Relaxed structures from a DFT study of these cases:
- the reaction HfCl4 → HfCl3* + Cl* on bare TiN(100)
- HfCl4 adsorbed on bare TiN(100)

They can include metastable forms and reference structures, such as a clean host or a free molecule. Learned potentials proposed many of the starting structures, and made any amorphous part.

A slab (Cl4HfN52Ti52), relaxed in r2SCAN+rVV10 with the first 52 atoms held:
109
Lattice="10.77 0 0 0 10.77 0 0 0 25" pbc="T T F"
N 0 0 6
Ti 2.071 0.414 6
N 4.142 0.828 6
Ti 6.214 1.243 6
N 8.285 1.657 6
Ti 10.356 2.071 6
N 1.657 2.485 6
Ti 3.728 2.9 6
N 5.799 3.314 6
Ti 7.87 3.728 6
N 9.942 4.142 6
Ti 1.243 4.557 6
N 3.314 4.971 6
Ti 5.385 5.385 6
N 7.456 5.799 6
Ti 9.527 6.214 6
N 0.828 6.628 6
Ti 2.9 7.042 6
N 4.971 7.456 6
Ti 7.042 7.87 6
N 9.113 8.285 6
Ti 0.414 8.699 6
N 2.485 9.113 6
Ti 4.557 9.527 6
N 6.628 9.942 6
Ti 8.699 10.356 6
Ti 0 0 8.112
N 2.071 0.414 8.112
Ti 4.142 0.828 8.112
N 6.214 1.243 8.112
Ti 8.285 1.657 8.112
N 10.356 2.071 8.112
Ti 1.657 2.485 8.112
N 3.728 2.9 8.112
Ti 5.799 3.314 8.112
N 7.87 3.728 8.112
Ti 9.942 4.142 8.112
N 1.243 4.557 8.112
Ti 3.314 4.971 8.112
N 5.385 5.385 8.112
Ti 7.456 5.799 8.112
N 9.527 6.214 8.112
Ti 0.828 6.628 8.112
N 2.9 7.042 8.112
Ti 4.971 7.456 8.112
N 7.042 7.87 8.112
Ti 9.113 8.285 8.112
N 0.414 8.699 8.112
Ti 2.485 9.113 8.112
N 4.557 9.527 8.112
Ti 6.628 9.942 8.112
N 8.699 10.356 8.112
Ti 2.048 0.411 10.227
N 4.144 0.829 10.239
Ti 6.245 1.226 10.23
Ti 10.34 2.038 10.231
N 1.654 2.483 10.237
Ti 3.734 2.902 10.215
N 5.801 3.311 10.237
Ti 7.874 3.705 10.228
N 9.942 4.14 10.238
Ti 1.246 4.55 10.215
N 3.315 4.971 10.231
Ti 5.383 5.391 10.215
N 7.456 5.801 10.239
Ti 9.523 6.237 10.227
N 0.825 6.631 10.237
Ti 2.893 7.039 10.215
N 4.974 7.459 10.237
Ti 7.059 7.903 10.229
Ti 0.382 8.715 10.229
N 2.484 9.113 10.238
Ti 4.58 9.531 10.226
N 8.289 1.649 10.261
N 9.109 8.295 10.26
N 6.637 9.946 10.261
N 10.761 10.765 10.261
Ti 8.698 10.357 10.447
Ti 4.122 0.844 12.226
Ti 1.663 2.507 12.229
Ti 5.775 3.32 12.229
Ti 9.958 4.164 12.226
Ti 3.313 4.972 12.229
Ti 7.441 5.778 12.226
Ti 0.851 6.623 12.228
Ti 4.965 7.434 12.228
Ti 2.507 9.097 12.226
Ti 0.104 0.01 12.348
N 2.105 0.424 12.348
N 6.19 1.26 12.346
Ti 8.272 1.763 12.348
N 10.373 2.095 12.346
N 7.86 3.763 12.349
N 9.537 6.179 12.349
N 7.025 7.847 12.346
Ti 9.124 8.179 12.348
N 0.438 8.682 12.346
N 4.522 9.517 12.348
Ti 6.524 9.929 12.348
N 3.726 2.906 12.38
N 1.25 4.559 12.38
N 5.378 5.383 12.38
N 2.902 7.035 12.381
N 8.699 10.356 12.546
Hf 8.699 10.356 14.562
Cl 0.303 0.055 14.946
Cl 8.229 1.96 14.946
Cl 9.168 7.981 14.946
Cl 6.325 9.884 14.946

A slab (Cl4HfN52Ti52), relaxed in r2SCAN+rVV10 with the first 52 atoms held:
109
Lattice="10.77 0 0 0 10.77 0 0 0 25" pbc="T T F"
N 0 0 6
Ti 2.071 0.414 6
N 4.142 0.828 6
Ti 6.214 1.243 6
N 8.285 1.657 6
Ti 10.356 2.071 6
N 1.657 2.485 6
Ti 3.728 2.9 6
N 5.799 3.314 6
Ti 7.87 3.728 6
N 9.942 4.142 6
Ti 1.243 4.557 6
N 3.314 4.971 6
Ti 5.385 5.385 6
N 7.456 5.799 6
Ti 9.527 6.214 6
N 0.828 6.628 6
Ti 2.9 7.042 6
N 4.971 7.456 6
Ti 7.042 7.87 6
N 9.113 8.285 6
Ti 0.414 8.699 6
N 2.485 9.113 6
Ti 4.557 9.527 6
N 6.628 9.942 6
Ti 8.699 10.356 6
Ti 0 0 8.112
N 2.071 0.414 8.112
Ti 4.142 0.828 8.112
N 6.214 1.243 8.112
Ti 8.285 1.657 8.112
N 10.356 2.071 8.112
Ti 1.657 2.485 8.112
N 3.728 2.9 8.112
Ti 5.799 3.314 8.112
N 7.87 3.728 8.112
Ti 9.942 4.142 8.112
N 1.243 4.557 8.112
Ti 3.314 4.971 8.112
N 5.385 5.385 8.112
Ti 7.456 5.799 8.112
N 9.527 6.214 8.112
Ti 0.828 6.628 8.112
N 2.9 7.042 8.112
Ti 4.971 7.456 8.112
N 7.042 7.87 8.112
Ti 9.113 8.285 8.112
N 0.414 8.699 8.112
Ti 2.485 9.113 8.112
N 4.557 9.527 8.112
Ti 6.628 9.942 8.112
N 8.699 10.356 8.112
Ti 2.054 0.383 10.229
N 4.139 0.826 10.236
Ti 6.22 1.245 10.215
N 8.287 1.654 10.237
Ti 10.36 2.049 10.227
N 1.657 2.484 10.239
Ti 3.73 2.893 10.215
N 5.799 3.314 10.232
Ti 7.868 3.735 10.215
N 9.941 4.145 10.238
Ti 1.239 4.579 10.227
N 3.311 4.973 10.237
Ti 5.378 5.383 10.215
N 7.459 5.802 10.237
Ti 9.544 6.246 10.229
Ti 2.868 7.058 10.229
N 4.969 7.456 10.238
Ti 7.065 7.874 10.227
Ti 4.533 9.523 10.227
N 6.63 9.942 10.238
Ti 8.731 10.34 10.23
N 0.825 6.637 10.261
N 9.122 8.289 10.26
N 2.475 9.109 10.261
N 0.004 10.761 10.261
Ti 0.413 8.699 10.449
Ti 4.149 0.851 12.228
Ti 8.262 1.665 12.228
Ti 1.673 2.505 12.227
Ti 5.798 3.314 12.229
Ti 9.926 4.123 12.226
Ti 3.336 4.964 12.228
Ti 7.449 5.776 12.228
Ti 4.99 7.44 12.226
Ti 6.608 9.958 12.226
Ti 10.753 0.103 12.348
N 2.088 0.438 12.345
N 10.345 2.106 12.348
N 1.253 4.522 12.347
N 9.51 6.19 12.346
Ti 0.844 6.526 12.348
N 2.923 7.024 12.345
N 7.007 7.86 12.349
Ti 9.009 8.268 12.348
Ti 2.588 9.129 12.348
N 4.59 9.538 12.347
N 8.675 10.374 12.346
N 6.211 1.249 12.38
N 3.734 2.902 12.38
N 7.864 3.726 12.38
N 5.387 5.378 12.38
N 0.413 8.699 12.546
Hf 0.413 8.699 14.563
Cl 10.711 0.304 14.945
Cl 0.888 6.325 14.945
Cl 8.808 8.227 14.945
Cl 2.788 9.17 14.945
